Relaxed structures from a DFT study of AlH3(NMe3) adsorbed on bare C54-TiSi2(001)

They can include metastable forms and reference structures, such as a clean host or a free molecule. Learned potentials proposed many of the starting structures, and made any amorphous part.

A slab (64 Si and 32 Ti atoms), relaxed in optB88-vdW with the first 48 atoms held:
96
Lattice="12.6778 0 0 -1.7814 12.6219 0 0 0 27.2808" pbc="T T F"
Si 5.014 0.257 5.052
Ti 2.265 0.789 5.052
Si 12.195 1.321 5.052
Si 9.545 1.835 5.052
Ti 6.797 2.366 5.052
Si 4.05 2.899 5.052
Si 1.398 3.412 5.052
Ti 11.329 3.945 5.052
Si 8.581 4.476 5.052
Si 5.93 4.99 5.052
Ti 3.183 5.522 5.052
Si 0.434 6.054 5.052
Si 10.462 6.568 5.052
Ti 7.714 7.1 5.052
Si 4.966 7.632 5.052
Si 2.316 8.146 5.052
Ti -0.433 8.677 5.052
Si 9.498 9.21 5.052
Si 6.847 9.723 5.052
Ti 4.099 10.256 5.052
Si 1.351 10.787 5.052
Si -1.299 11.3 5.052
Ti 8.631 11.833 5.052
Si 5.883 12.365 5.052
Ti 0 0 7.201
Si 9.93 0.532 7.201
Si 7.279 1.046 7.201
Ti 4.532 1.578 7.201
Si 1.783 2.11 7.201
Si 11.811 2.623 7.201
Ti 9.063 3.156 7.201
Si 6.315 3.688 7.201
Si 3.665 4.201 7.201
Ti 0.916 4.733 7.201
Si 10.847 5.265 7.201
Si 8.196 5.779 7.201
Ti 5.448 6.311 7.201
Si 2.701 6.843 7.201
Si 0.049 7.357 7.201
Ti 9.98 7.889 7.201
Si 7.231 8.421 7.201
Si 4.581 8.934 7.201
Ti 1.834 9.466 7.201
Si -0.914 9.999 7.201
Si 9.113 10.512 7.201
Ti 6.364 11.045 7.201
Si 3.617 11.576 7.201
Si 0.966 12.089 7.201
Si 3.603 0.563 9.338
Si 0.94 1.032 9.34
Si 9.867 4.279 9.311
Si 4.644 5.188 9.311
Si 0.893 8.435 9.34
Si 10.908 8.904 9.338
Ti 8.15 9.476 9.326
Si 2.759 10.495 9.338
Si 9.97 11.593 9.338
Ti 4.58 12.612 9.326
Ti 10.871 1.584 9.408
Si 8.169 2.098 9.398
Si 5.521 2.545 9.364
Si 0.102 3.666 9.365
Si 1.731 5.8 9.364
Si 8.99 6.921 9.364
Si 6.343 7.367 9.399
Ti 3.64 7.883 9.408
Si 5.425 10.031 9.39
Ti 0.026 11.044 9.395
Si 7.305 12.057 9.39
Ti 2.741 3.166 9.458
Ti 7.255 4.733 9.456
Ti 11.77 6.301 9.458
Si 11.127 3.706 11.248
Si 3.384 5.761 11.248
Ti 10.476 10.269 11.425
Ti 2.254 11.82 11.425
Si 11.316 0.103 11.472
Ti 8.562 0.686 11.521
Si 5.938 1.275 11.53
Si 3.434 1.687 11.538
Ti 0.533 2.313 11.472
Si 8.148 3.282 11.52
Ti 5.106 3.845 11.483
Ti 9.406 5.622 11.483
Si 6.369 6.184 11.522
Ti 1.3 7.154 11.472
Si 11.077 7.78 11.538
Si 8.574 8.192 11.53
Ti 5.95 8.781 11.52
Si 3.194 9.364 11.472
Si 0.608 9.631 11.48
Si -0.556 12.458 11.48
Si 7.778 10.685 11.553
Si 4.952 11.403 11.553
Si 2.531 3.736 12.25
Si -0.697 5.73 12.249
